Relaxed surfaces of Be8ZrSn7As12P4 (P1)

Miller indices refer to the conventional cell with roughly a = 7.8 Å, b = 12.5 Å, c = 7.8 Å, alpha = 71.7°, beta = 90.0°, gamma = 71.7°. A slab's termination, or an adsorbate's site, needn't be the most stable one. Unless it was free, the lattice is the bulk crystal's, which may come from another functional.

A (110) slab (24 As, 16 Be, 8 P, 14 Sn and 2 Zr atoms), relaxed in r2SCAN with the first 27 atoms held:
64
Lattice="7.8796 0 0 3.891 11.8741 0 0 0 29.5351" pbc="T T F"
P 2.718 6.185 11.842
Be 6.86 1.625 12.048
Sn 2.907 1.622 12.159
As 8.607 3.043 12.383
As 5.104 2.885 12.785
Zr 8.715 10.245 13.08
Be 4.918 10.258 13.074
As 10.943 11.584 13.303
P 6.606 11.502 13.715
Be 2.905 6.877 13.919
Sn 6.842 6.907 14.011
As 4.653 8.311 14.237
As 9.043 8.169 14.619
Be 4.948 3.648 14.925
Sn 8.785 3.632 14.916
As 3.122 4.996 15.186
P 6.658 4.877 15.536
Be 2.896 0.325 15.783
Sn 6.853 0.294 15.852
As 4.676 1.717 16.096
As 1.151 1.581 16.506
Sn 4.82 8.911 16.769
Be 8.861 8.926 16.777
As 7.028 10.292 17.031
P 10.574 10.157 17.397
Be 6.828 5.584 17.596
Sn 2.891 5.586 17.73
As 3.062 7.761 7.781
Sn 6.809 2.667 7.972
P 6.591 7.692 8.014
Be 4.882 6.443 8.103
Sn 8.705 6.456 8.091
As 4.75 4.303 8.65
Be 2.928 3.143 8.926
As 8.846 4.088 9.09
Sn 4.731 11.41 9.12
As 3.063 1.017 9.586
Be 8.849 11.734 9.845
P 6.735 0.966 9.969
Be 6.8 8.218 10.13
Sn 2.919 8.247 10.356
As 8.574 9.644 10.537
As 5.116 9.509 10.933
Sn 4.861 4.939 11.186
Be 8.858 4.998 11.234
As 7.045 6.353 11.475
As 8.582 7.007 18.05
As 5.064 6.886 18.384
Sn 4.892 2.218 18.662
Be 1.042 2.464 18.723
As 7.037 3.694 18.82
P 2.802 3.561 19.242
As 0.86 0.397 19.427
Be 10.835 10.953 19.412
Sn 6.97 10.877 19.618
As 5.221 0.299 20.362
As 3.26 8.993 20.429
Be 5.051 7.694 20.627
Zr 8.907 7.666 20.607
Be 2.925 4.773 20.98
Sn 6.812 4.9 21.106
P 6.793 8.869 21.08
As 4.619 5.828 21.931
As 9.06 5.524 22.137

A (101) slab (36 As, 24 Be, 12 P, 21 Sn and 3 Zr atoms), relaxed in r2SCAN with the first 40 atoms held:
96
Lattice="11.1304 0 0 -0.0032 12.479 0 0 0 29.6208" pbc="T T F"
As 4.142 3.865 12.126
As 9.69 3.875 12.117
As 1.359 10.107 12.13
As 6.953 10.103 12.13
Be 2.786 5.654 12.513
Be 8.341 5.668 12.495
Be 0.001 11.906 12.501
Be 5.565 11.889 12.511
P 6.657 1.226 13.103
P 1.065 1.258 13.079
P 3.879 7.462 13.1
P 9.435 7.468 13.11
Be 5.578 3.043 13.7
Be 11.11 3.059 13.687
Be 2.793 9.264 13.692
Be 8.347 9.273 13.731
As 1.359 4.833 14.081
As 6.925 4.839 14.067
As 4.117 11.079 14.092
As 9.71 11.071 14.081
Zr 2.683 0.608 14.919
Sn 8.286 0.593 14.951
Sn 5.503 6.836 14.951
Sn 11.066 6.833 14.952
As 4.427 2.428 15.591
As 9.999 2.463 15.601
As 1.647 8.701 15.594
As 7.213 8.699 15.621
Sn 2.725 4.314 16.246
Sn 8.281 4.334 16.241
Sn 11.078 10.58 16.249
Sn 5.493 10.576 16.251
As 1.4 0.086 17.125
As 6.936 0.09 17.125
As 4.134 6.337 17.113
As 9.717 6.327 17.122
Be 0.012 1.872 17.506
Be 5.578 1.889 17.496
Be 2.785 8.13 17.491
Be 8.36 8.116 17.508
P 6.778 11.344 7.795
P 9.699 5.015 7.87
P 4.132 5.101 7.888
P 1.312 11.287 7.928
Be 8.342 3.629 8.326
Be 2.782 3.699 8.314
Be 5.471 9.933 8.252
Be 10.856 10.262 8.673
Be 0.387 0.325 9.002
Be 5.85 0.311 8.963
Be 8.694 6.488 8.975
Be 3.085 6.558 8.988
As 6.861 2.323 9.091
As 1.323 2.364 9.074
As 9.625 8.538 9.07
As 4.076 8.573 9.09
Zr 8.12 10.567 9.806
Sn 5.437 4.376 9.932
Sn 11.005 4.397 9.94
Sn 2.643 10.633 9.933
As 9.956 12.313 10.482
As 1.613 6.233 10.604
As 7.185 6.204 10.573
As 4.404 12.458 10.606
Sn 8.329 1.799 11.293
Sn 2.718 1.867 11.293
Sn 5.523 8.116 11.291
Sn 11.033 8.128 11.275
P 1.088 3.702 18.014
P 3.89 9.932 18.027
P 9.461 9.916 18.003
P 6.703 3.69 18.064
Be 0.097 5.526 18.624
Be 5.659 5.518 18.626
Be 8.455 11.722 18.59
Be 2.877 11.726 18.667
As 9.696 1.029 19.172
As 4.168 1.053 19.182
As 1.407 7.289 19.154
As 6.975 7.303 19.21
Sn 2.599 3.095 19.965
Zr 8.252 3.123 20.007
Sn 10.981 9.34 19.964
Sn 5.422 9.351 19.981
As 4.534 4.861 20.468
As 10.111 4.912 20.498
As 1.849 11.003 20.54
As 7.347 11.143 20.465
Sn 11.008 0.607 21.472
Sn 5.416 0.703 21.584
Sn 2.597 6.81 21.554
Sn 8.315 7.032 21.559
As 6.191 3.435 21.722
As 0.553 3.44 21.784
As 3.435 9.572 21.813
As 8.996 9.846 21.792

A (101) slab (36 As, 24 Be, 12 P, 21 Sn and 3 Zr atoms), relaxed in r2SCAN with the first 40 atoms held:
96
Lattice="11.1304 0 0 -0.0032 12.479 0 0 0 29.6208" pbc="T T F"
As 4.142 3.865 12.126
As 9.69 3.875 12.117
As 1.359 10.107 12.13
As 6.953 10.103 12.13
Be 2.786 5.654 12.513
Be 8.341 5.668 12.495
Be 0.001 11.906 12.501
Be 5.565 11.889 12.511
P 6.657 1.226 13.103
P 1.065 1.258 13.079
P 3.879 7.462 13.1
P 9.435 7.468 13.11
Be 5.578 3.043 13.7
Be 11.11 3.059 13.687
Be 2.793 9.264 13.692
Be 8.347 9.273 13.731
As 1.359 4.833 14.081
As 6.925 4.839 14.067
As 4.117 11.079 14.092
As 9.71 11.071 14.081
Zr 2.683 0.608 14.919
Sn 8.286 0.593 14.951
Sn 5.503 6.836 14.951
Sn 11.066 6.833 14.952
As 4.427 2.428 15.591
As 9.999 2.463 15.601
As 1.647 8.701 15.594
As 7.213 8.699 15.621
Sn 2.725 4.314 16.246
Sn 8.281 4.334 16.241
Sn 11.078 10.58 16.249
Sn 5.493 10.576 16.251
As 1.4 0.086 17.125
As 6.936 0.09 17.125
As 4.134 6.337 17.113
As 9.717 6.327 17.122
Be 0.012 1.872 17.506
Be 5.578 1.889 17.496
Be 2.785 8.13 17.491
Be 8.36 8.116 17.508
P 6.778 11.344 7.793
P 9.697 5.018 7.875
P 4.14 5.11 7.892
P 1.308 11.289 7.935
Be 8.341 3.628 8.324
Be 2.792 3.706 8.313
Be 5.469 9.936 8.25
Be 10.825 10.329 8.727
Be 0.402 0.338 9
Be 5.85 0.31 8.963
Be 8.695 6.499 8.975
Be 3.086 6.562 8.991
As 6.862 2.322 9.091
As 1.332 2.375 9.075
As 9.636 8.541 9.058
As 4.076 8.576 9.092
Zr 8.125 10.559 9.801
Sn 5.442 4.377 9.935
Sn 11.005 4.4 9.942
Sn 2.642 10.635 9.933
As 9.962 12.302 10.466
As 1.612 6.238 10.606
As 7.188 6.209 10.575
As 4.406 12.457 10.607
Sn 8.332 1.796 11.294
Sn 2.721 1.867 11.294
Sn 5.523 8.119 11.292
Sn 11.029 8.131 11.271
P 1.087 3.703 18.013
P 3.887 9.933 18.026
P 9.461 9.917 18.003
P 6.708 3.689 18.068
Be 0.098 5.528 18.624
Be 5.659 5.518 18.621
Be 8.453 11.72 18.595
Be 2.875 11.727 18.668
As 9.702 1.026 19.178
As 4.166 1.053 19.178
As 1.404 7.294 19.155
As 6.971 7.296 19.205
Sn 2.59 3.091 19.966
Zr 8.264 3.119 20.008
Sn 5.416 9.342 19.976
Sn 10.985 9.348 19.963
As 4.533 4.855 20.469
As 10.108 4.927 20.499
As 1.843 11.02 20.546
As 7.358 11.114 20.471
Sn 10.993 0.617 21.499
Sn 2.619 6.836 21.537
Sn 5.43 0.695 21.566
Sn 8.256 6.982 21.585
As 6.193 3.432 21.711
As 0.549 3.449 21.784
As 3.439 9.593 21.818
As 8.995 9.782 21.785

A (001) slab (24 As, 16 Be, 8 P, 14 Sn and 2 Zr atoms), relaxed in r2SCAN with the first 27 atoms held:
64
Lattice="7.8668 0 0 -3.9075 11.8515 0 0 0 29.6393" pbc="T T F"
As 3.21 7.536 11.931
Sn 3.026 2.997 12.194
Be 6.847 3.05 12.194
P 5.14 4.385 12.48
As 0.821 4.249 12.842
Zr -2.872 11.553 13.031
Be 1.053 11.516 13.17
As 6.734 1.101 13.377
As 3.179 0.959 13.814
Sn -0.899 8.302 14.047
Be 2.938 8.312 14.062
P 1.229 9.662 14.339
As -3.107 9.56 14.697
Sn 4.973 4.99 14.942
Be 1.044 4.924 15.013
As 2.782 6.37 15.235
As -0.71 6.234 15.634
Sn 6.975 1.711 15.902
Be 2.952 1.757 15.936
P 1.225 3.089 16.202
As 4.774 2.962 16.584
Sn 1.053 10.271 16.801
Be -2.879 10.203 16.884
As -1.133 11.657 17.109
As 3.23 11.518 17.516
Be -0.972 7.007 17.75
Sn 3.046 6.99 17.759
As 2.85 9.088 7.782
Sn -0.808 4.133 7.999
As -0.619 9.085 8
Sn 5.076 7.799 8.125
Be 1.115 7.707 8.183
P 1.181 5.673 8.8
Be 2.942 4.533 8.988
As 4.94 5.434 9.13
Sn 5.025 0.888 9.154
As 2.842 2.385 9.628
Be 1.024 1.122 9.908
As 7.077 2.338 10.02
Be -0.948 9.604 10.239
Sn 3 9.626 10.342
P -2.683 10.958 10.563
As 0.796 10.86 10.998
Sn 1.011 6.299 11.237
Be 4.981 6.225 11.312
As -1.165 7.699 11.526
P -2.643 8.34 18.076
As 1.045 8.435 18.627
Sn 0.927 3.516 18.711
Be 4.858 3.648 18.81
As -1.19 5.043 18.9
As 3.056 4.901 19.395
Be 6.551 0.364 19.556
Sn 2.828 0.371 19.736
P 4.952 1.719 19.723
As 0.584 1.554 20.403
As 2.143 9.997 20.353
Zr 4.633 8.98 20.5
Sn -1.077 6.239 21.185
Be 2.713 6.209 21.156
Be 0.496 8.967 21.458
As -1.258 10.303 21.516
P 1.002 7.028 22.129
As 4.546 7.005 22.185

A (1-10) slab (24 As, 16 Be, 8 P, 14 Sn and 2 Zr atoms), relaxed in r2SCAN with the first 24 atoms held:
64
Lattice="7.8796 0 0 3.9022 16.2439 0 0 0 25.6309" pbc="T T F"
As 4.659 10.62 10.869
As 9.048 10.911 11.155
Be 8.866 13.189 11.343
Sn 4.825 13.176 11.354
As 7.048 7.281 11.551
P 2.723 7.566 11.834
Be 2.911 9.745 12.049
Sn 6.848 9.84 12.059
As 4.676 3.927 12.227
As 1.151 4.246 12.518
Sn 4.846 6.48 12.71
Be 8.877 6.511 12.683
As 7.052 0.558 12.921
P 2.715 0.901 13.164
Be 2.896 3.074 13.371
Sn 6.853 3.124 13.427
As 8.591 13.493 13.598
As 5.092 13.779 13.877
Be 4.929 16.053 14.038
Zr 8.726 16.053 14.052
As 3.127 10.134 14.283
P 6.664 10.405 14.534
Be 6.834 12.575 14.729
Sn 10.776 12.698 14.782
As 2.998 11.561 7.41
P 6.828 11.688 7.376
As 8.645 7.971 7.916
Be 4.997 10.885 7.971
Sn 9.842 13.739 8.205
Be 7.269 13.366 8.378
Zr 8.725 10.499 8.462
As 3.138 4.768 8.695
As 5.045 8.866 8.923
Be 6.903 7.403 9.179
As 0.702 1.314 9.318
Sn 2.861 7.304 9.305
P 6.647 5.295 9.493
Sn 8.807 3.914 9.891
Be 4.919 4.028 9.874
As 5.178 1.775 10.022
As 7.028 14.206 10.344
P 10.621 14.404 10.534
Sn 2.868 0.626 10.624
Be 6.932 0.43 10.665
As 8.709 6.782 14.956
As 5.026 7.096 15.262
Be 4.893 9.38 15.421
Sn 8.807 9.342 15.472
As 3.067 3.491 15.616
Be 6.813 5.823 15.572
P 6.765 3.71 15.891
Be 4.995 2.575 16.199
As 0.967 0.113 16.262
Sn 2.915 5.987 16.459
As 5.123 0.375 16.605
Be 10.875 15.457 16.867
As 7.182 12.993 16.973
Sn 0.986 2.651 17.131
P 10.74 13.343 17.275
Be 9.116 12.01 17.546
Sn 4.93 11.878 17.606
As 4.09 9.5 17.776
Sn 6.862 15.576 17.908
As 9.526 9.88 17.957

A (011) slab (24 As, 16 Be, 8 P, 14 Sn and 2 Zr atoms), relaxed in r2SCAN with the first 27 atoms held:
64
Lattice="7.8668 0 0 -3.9019 11.882 0 0 0 29.5876" pbc="T T F"
Sn 1.037 6.9 11.846
Be 4.973 6.916 11.951
P 1.229 11.484 12.162
As -3.107 11.629 12.506
Sn -0.899 10.242 12.787
Be 2.938 10.259 12.792
As 2.769 2.893 13.072
As -0.735 3.04 13.476
Sn 4.955 1.619 13.701
Be 1.023 1.618 13.808
P 5.14 6.206 14.019
As 0.821 6.328 14.386
Be -1.02 4.987 14.632
Sn 3.026 4.945 14.665
As 2.782 9.48 14.923
As -0.71 9.623 15.319
Sn 4.973 8.22 15.559
Be 1.044 8.213 15.656
P 1.213 0.878 15.864
As 4.743 1.051 16.247
Sn 3.046 11.543 16.502
Be -0.972 11.552 16.484
As -1.132 4.209 16.775
As 3.179 4.371 17.205
Zr 1.036 2.901 17.382
Be 4.96 2.959 17.513
P 1.225 7.527 17.733
As -0.8 6.818 7.395
As 2.644 6.82 7.38
Be -1.354 8.797 8.272
P -3.002 10.114 8.287
Sn 4.894 6.048 8.381
Be 0.925 5.981 8.537
Sn 2.819 8.856 9.039
As 6.493 1.488 9.21
As 0.351 9.955 9.228
Zr 0.8 0.197 9.853
As 2.947 1.663 10.029
Be 4.713 0.3 10.186
P 1.135 4.849 10.324
As 4.794 5.002 10.744
Sn -0.945 3.447 10.879
Be 2.908 3.711 10.882
As -0.87 8.427 10.906
As 3.24 8.308 11.592
As 4.769 7.69 18.096
Be 2.969 6.335 18.349
Sn -0.914 6.265 18.381
As -1.17 10.831 18.622
As 3.231 10.964 19.047
Sn 1.013 9.572 19.24
Be -2.86 9.556 19.416
P 5.087 2.298 19.581
Be 6.856 1.192 19.714
As 0.856 2.375 19.97
Sn 3.074 0.895 20.399
As 2.973 5.428 20.498
Be 1.005 4.493 20.637
As -0.816 5.652 20.922
Be -0.955 7.791 21.472
Sn 3.103 7.788 21.5
P -2.664 9.046 21.54
Sn 5.013 3.986 21.591
As 0.868 9.095 21.811

A (1-11) slab (36 As, 24 Be, 12 P, 21 Sn and 3 Zr atoms), relaxed in r2SCAN with the first 32 atoms held:
96
Lattice="11.1304 0 0 -5.5594 15.7539 0 0 0 25.3395" pbc="T T F"
As 1.369 9.606 11.457
As 6.933 9.606 11.473
Be 0.012 3.964 11.703
Be 5.578 3.977 11.688
P 1.101 5.874 11.689
P 6.639 5.897 11.655
Be 0.022 7.787 11.679
Be 5.553 7.798 11.661
Sn -0.053 11.78 11.663
Sn 5.51 11.778 11.664
As -3.909 13.753 11.68
As 1.656 13.76 11.707
Sn -0.063 15.74 11.709
Sn 5.522 15.743 11.706
As 1.4 2.149 11.908
As 6.936 2.153 11.907
As 4.157 3.687 13.451
As 9.694 3.698 13.459
Sn 2.73 5.86 13.641
Zr 8.257 5.864 13.607
Be 8.37 1.849 13.655
Be 2.794 1.87 13.689
As -1.13 7.803 13.667
As 4.443 7.839 13.665
Sn -2.831 9.799 13.69
Sn 2.725 9.816 13.679
Be -2.771 13.814 13.661
Be 2.804 13.805 13.682
P -1.678 15.716 13.673
P 3.897 15.706 13.665
As -1.423 11.993 13.871
As 4.161 11.987 13.882
As 1.466 5.649 7.386
As 7.049 5.645 7.364
As 1.736 9.906 7.536
P 6.766 1.959 7.647
As 7.302 9.897 7.572
As 1.635 14.069 7.633
P 1.136 1.965 7.717
As -3.96 14.075 7.67
Be 0.328 3.841 8.144
Be 5.93 3.826 8.133
Sn 0.325 7.836 8.099
Sn 5.886 7.824 8.104
Sn 0.311 12.004 8.133
Sn 5.858 11.995 8.135
Be 0.336 0.08 8.221
Be 5.936 0.083 8.2
As -1.421 15.445 9.481
As 4.127 15.488 9.5
Zr 2.708 1.887 9.584
Sn 8.243 1.908 9.614
As 4.408 3.883 9.711
Sn 2.713 5.848 9.719
Sn 8.277 5.84 9.704
Be -2.772 9.899 9.689
Be 2.767 9.927 9.664
P -1.681 11.784 9.686
P 3.874 11.81 9.693
Be -2.797 13.656 9.652
Be 2.748 13.698 9.661
As -1.159 3.878 9.751
As -1.467 8.059 9.928
As 4.076 8.087 9.913
As -4.259 13.501 15.446
As 1.302 13.543 15.422
Sn 5.51 0.016 15.631
As 1.624 1.969 15.642
As 7.209 1.976 15.624
P 1.108 9.824 15.589
Be 0.003 11.687 15.616
Sn 5.506 15.745 15.647
Sn -0.123 3.921 15.746
Sn 5.505 3.969 15.738
Be 0.003 7.94 15.678
Be 5.572 7.882 15.689
P 6.67 9.774 15.688
Be 5.541 11.649 15.702
As 1.336 6.089 15.855
As 7.01 6.123 15.898
Be 3.112 5.727 17.142
Be 8.696 2.038 17.243
Be 3.134 2.082 17.231
Be 8.782 5.728 17.214
Sn -2.457 9.624 17.222
As 4.001 7.791 17.328
Sn 3.083 13.722 17.276
Sn -2.451 13.8 17.258
P 4.029 3.925 17.723
As -1.087 7.582 17.728
Zr 2.411 9.62 17.733
As 4.262 11.489 17.681
P 9.609 3.861 17.779
As -1.01 11.716 17.76
As 4.263 0.238 17.961
As 9.804 0.176 17.966

A (12-1) slab (36 As, 24 Be, 12 P, 21 Sn and 3 Zr atoms), relaxed in r2SCAN with the first 32 atoms held:
96
Lattice="11.1384 0 0 5.5344 15.7769 0 0 0 25.3217" pbc="T T F"
As 5.51 14.949 11.448
As 11.104 14.973 11.462
Be 4.118 0.96 11.646
Be 9.692 0.97 11.607
As 5.846 10.844 11.637
As 5.258 2.937 11.667
As 10.817 2.946 11.674
Be 4.217 4.958 11.66
Be 9.777 4.965 11.682
Sn 4.181 8.836 11.682
Sn 9.75 8.82 11.693
As 11.417 10.826 11.66
Sn 9.691 12.781 11.697
Zr 15.239 12.774 11.743
P 5.544 6.693 11.847
P 11.126 6.687 11.854
As 2.78 5.114 13.43
As 8.325 5.124 13.439
As 8.642 0.976 13.635
Be 6.87 6.887 13.573
Be 12.478 6.873 13.575
As 13.589 8.867 13.636
Be 6.975 10.882 13.633
Be 12.543 10.896 13.647
Sn 6.929 14.743 13.645
As 3.069 0.973 13.657
Sn 1.352 2.935 13.672
Sn 6.921 2.932 13.671
As 8.034 8.849 13.658
Sn 12.502 14.751 13.665
P 8.311 12.617 13.826
P 13.872 12.626 13.873
As 11.288 3.119 7.428
As 5.442 6.884 7.477
As 11.009 6.888 7.492
As 6.005 14.763 7.548
Zr 3.75 0.841 7.628
As 5.221 2.93 7.574
P 5.799 10.481 7.685
P 11.324 10.527 7.716
As 11.202 14.903 7.718
Sn 10.085 0.96 8.147
Be 4.465 5.017 8.072
Be 10.108 4.986 8.114
Sn 10.13 12.587 8.147
Be 4.541 8.799 8.158
Be 10.107 8.816 8.157
Sn 4.653 12.554 8.164
As 8.339 9.036 9.483
As 13.905 9.068 9.479
Sn 6.885 2.887 9.626
Sn 6.858 6.871 9.613
Sn 12.417 6.913 9.629
Be 6.895 10.787 9.575
Be 12.467 10.82 9.572
As 13.654 12.821 9.642
Be 12.517 14.812 9.638
Sn 1.453 2.93 9.746
As 8.579 4.887 9.692
As 3.038 4.986 9.726
As 8.011 12.785 9.655
Be 7.011 14.847 9.694
P 2.819 0.776 9.928
P 8.283 0.76 9.863
As 10.987 11.031 15.367
As 5.436 11.058 15.371
As 5.799 6.812 15.576
As 11.37 6.851 15.573
Sn 4.129 8.789 15.635
Be 9.63 12.843 15.588
Be 15.179 12.83 15.648
Be 4.167 1.049 15.692
Be 9.759 1.056 15.676
Sn 4.077 4.849 15.735
Sn 9.657 4.865 15.729
Zr 9.668 8.783 15.722
As 5.214 14.799 15.664
As 10.779 14.805 15.676
P 5.523 2.751 15.786
P 11.11 2.766 15.797
Be 1.642 3.047 17.103
Be 7.196 3.031 17.085
Be 7.287 6.843 17.18
Be 12.904 6.85 17.162
Sn 7.266 10.798 17.164
Sn 12.819 10.78 17.158
Sn 7.296 14.978 17.216
Sn 12.874 14.958 17.211
As 8.546 1.331 17.646
As 2.979 1.339 17.68
As 2.615 4.918 17.834
As 8.158 4.911 17.802
P 8.279 8.65 17.831
P 13.938 8.65 17.8
As 14.237 12.819 17.816
As 8.696 12.852 17.755

A (-121) slab (36 As, 24 Be, 12 P, 21 Sn and 3 Zr atoms), relaxed in r2SCAN with the first 32 atoms held:
96
Lattice="11.1384 0 0 5.4983 15.7941 0 0 0 25.2598" pbc="T T F"
As 13.867 14.594 11.444
As 8.322 14.584 11.454
As 8.055 2.944 11.646
Be 9.674 8.812 11.643
As 8.624 10.84 11.648
Be 9.759 12.814 11.6
Be 15.319 12.836 11.593
Sn 4.215 1.001 11.683
Sn 9.785 0.99 11.666
As 2.499 2.966 11.665
Zr 4.126 4.999 11.672
Sn 9.717 4.953 11.665
Be 4.1 8.851 11.653
As 14.189 10.862 11.652
P 2.76 7.129 11.832
P 8.337 7.082 11.841
As 11.096 8.643 13.44
As 5.551 8.657 13.416
Be 1.335 2.87 13.625
Be 6.944 2.872 13.64
As 5.872 4.883 13.602
As 11.443 4.906 13.62
Be 7.001 6.879 13.575
Be 12.569 6.893 13.561
As 5.221 12.816 13.612
As 10.801 12.809 13.621
Sn 6.894 14.814 13.634
Sn 12.463 14.813 13.637
Sn 12.515 10.838 13.658
Sn 6.95 10.859 13.651
P 5.591 1.15 13.816
P 11.148 1.142 13.81
As 2.858 6.9 7.446
As 8.222 10.628 7.383
As 13.816 10.671 7.385
Zr 9.92 1.201 7.534
As 8.427 6.852 7.482
As 7.903 14.835 7.54
As 13.699 15.02 7.633
P 2.529 3.219 7.692
P 8.5 3.028 8.03
Sn 3.755 1.183 8.14
Be 3.752 4.966 8.127
Be 3.79 8.796 8.078
Be 9.348 8.766 8.084
Sn 9.394 12.81 8.103
Sn 14.991 12.865 8.106
Be 9.404 4.988 8.171
As 5.521 4.672 9.479
As 11.168 4.72 9.488
As 5.887 0.983 9.616
Be 1.434 2.915 9.599
Be 7.011 2.956 9.603
Sn 7.003 6.85 9.619
Sn 12.614 6.901 9.603
Be 12.464 14.778 9.63
As 11.414 0.94 9.654
As 5.263 8.818 9.695
As 10.835 8.828 9.685
Sn 6.901 10.829 9.683
Sn 12.476 10.844 9.671
Be 6.888 14.767 9.689
P 5.603 13.015 9.888
P 11.159 13.034 9.861
As 2.858 2.734 15.374
As 8.453 2.705 15.383
Be 9.846 0.925 15.58
Be 4.258 0.965 15.569
Sn 4.192 4.983 15.606
Sn 9.77 4.967 15.623
As 2.498 6.938 15.561
As 8.08 6.929 15.61
Be 9.679 12.797 15.649
As 8.608 14.801 15.643
As 14.181 14.759 15.64
Sn 4.217 8.914 15.707
Zr 9.717 8.977 15.726
Be 15.257 12.738 15.659
P 13.925 11.023 15.764
P 8.315 11.115 15.773
Be 12.238 10.749 17.034
Be 12.123 6.853 17.149
Be 6.645 10.765 17.067
Sn 1.058 2.962 17.194
Sn 6.623 2.968 17.171
Be 6.536 6.863 17.162
Sn 6.52 14.586 17.192
Sn 12.102 14.59 17.195
As 10.889 12.436 17.612
As 5.187 0.923 17.742
As 11.331 8.827 17.667
As 5.292 12.452 17.661
As 10.758 0.916 17.759
P 5.479 5.086 17.806
P 11.073 5.083 17.814
As 5.727 8.843 17.765

A (120) slab (24 As, 16 Be, 8 P, 14 Sn and 2 Zr atoms), relaxed in r2SCAN with the first 25 atoms held:
64
Lattice="7.8796 0 0 3.8854 16.2855 0 0 0 25.6265" pbc="T T F"
Be 6.888 0.647 10.795
Sn 2.946 0.632 10.89
As 10.99 14.681 11.066
P 6.647 14.416 11.324
Be 1.021 4.042 11.582
Zr 4.818 4.028 11.582
As 0.757 1.779 11.731
As 5.146 1.479 12.006
Be 6.855 7.394 12.145
Sn 2.901 7.342 12.243
As 7.046 5.118 12.389
P 2.71 4.858 12.719
Sn 4.835 10.731 12.907
Be 8.865 10.756 12.939
As 8.601 8.505 13.089
As 5.098 8.181 13.374
Be 6.817 14.107 13.48
Sn 10.759 14.048 13.6
As 7.036 11.845 13.768
P 10.592 11.548 14.038
Sn 0.923 1.16 14.258
Be 4.964 1.17 14.272
As 8.574 15.188 14.456
As 5.075 14.894 14.728
Be 2.89 4.537 14.878
Sn 6.834 3.443 7.725
As 8.105 14.147 7.665
As 5.669 13.765 7.841
Sn 4.769 16.127 8.05
Be 8.599 16.259 8.098
As 3.012 1.371 8.315
Sn 8.653 6.906 8.519
P 6.57 0.925 8.641
Be 2.824 3.561 8.753
As 4.718 4.616 9.018
Sn 6.796 10.164 9.154
As 8.791 4.369 9.34
Be 4.875 6.808 9.433
As 3 7.964 9.687
P 6.672 7.752 10.024
Be 2.914 10.163 10.033
Be 4.99 13.639 10.188
Sn 8.758 13.599 10.154
As 4.725 11.368 10.344
As 8.856 11.03 10.64
Sn 6.953 4.679 15.013
As 3.099 2.302 15.124
P 6.687 2.115 15.246
As 4.676 5.799 15.587
Sn 8.862 7.957 15.686
Be 5.069 7.992 15.76
As 3.248 9.244 16.169
Be 2.945 11.481 16.205
As 9.125 5.385 16.264
Sn 6.962 11.31 16.354
As 4.766 12.793 16.734
P 6.752 8.828 16.787
Be 6.508 1.211 17.097
Zr 8.915 14.557 17.084
Be 4.954 14.944 17.26
Sn 3.94 1.492 17.493
As 9.119 12.004 17.613
P 6.821 15.602 18.007
As 10.937 15.761 18.134

A (120) slab (24 As, 16 Be, 8 P, 14 Sn and 2 Zr atoms), relaxed in r2SCAN with the first 25 atoms held:
64
Lattice="7.8796 0 0 3.8854 16.2855 0 0 0 25.6265" pbc="T T F"
Be 6.888 0.647 10.795
Sn 2.946 0.632 10.89
As 10.99 14.681 11.066
P 6.647 14.416 11.324
Be 1.021 4.042 11.582
Zr 4.818 4.028 11.582
As 0.757 1.779 11.731
As 5.146 1.479 12.006
Be 6.855 7.394 12.145
Sn 2.901 7.342 12.243
As 7.046 5.118 12.389
P 2.71 4.858 12.719
Sn 4.835 10.731 12.907
Be 8.865 10.756 12.939
As 8.601 8.505 13.089
As 5.098 8.181 13.374
Be 6.817 14.107 13.48
Sn 10.759 14.048 13.6
As 7.036 11.845 13.768
P 10.592 11.548 14.038
Sn 0.923 1.16 14.258
Be 4.964 1.17 14.272
As 8.574 15.188 14.456
As 5.075 14.894 14.728
Be 2.89 4.537 14.878
Sn 6.83 3.429 7.697
As 8.108 14.139 7.666
As 5.672 13.758 7.841
Sn 4.771 16.119 8.049
Be 8.604 16.251 8.097
As 3.017 1.362 8.313
P 6.573 0.923 8.638
Sn 8.652 6.886 8.626
Be 2.841 3.552 8.741
As 4.731 4.61 9.012
Sn 6.802 10.192 9.098
As 8.797 4.335 9.326
Be 4.878 6.798 9.42
As 3.013 7.974 9.683
P 6.648 7.78 10.026
Be 2.911 10.182 10.032
Be 4.988 13.633 10.193
Sn 8.76 13.592 10.158
As 4.736 11.361 10.347
As 8.852 11.026 10.644
Sn 6.95 4.684 15.009
As 3.101 2.303 15.122
P 6.686 2.119 15.243
As 4.675 5.8 15.597
Sn 8.855 7.964 15.687
Be 5.055 7.997 15.767
As 3.239 9.25 16.179
Be 2.932 11.491 16.203
As 9.125 5.392 16.255
Sn 6.955 11.324 16.353
As 4.756 12.81 16.734
P 6.744 8.838 16.783
Be 6.516 1.219 17.096
Zr 8.916 14.563 17.088
Be 4.947 14.957 17.273
Sn 3.942 1.503 17.498
As 9.112 12.011 17.619
P 6.822 15.61 18.004
As 10.931 15.776 18.148
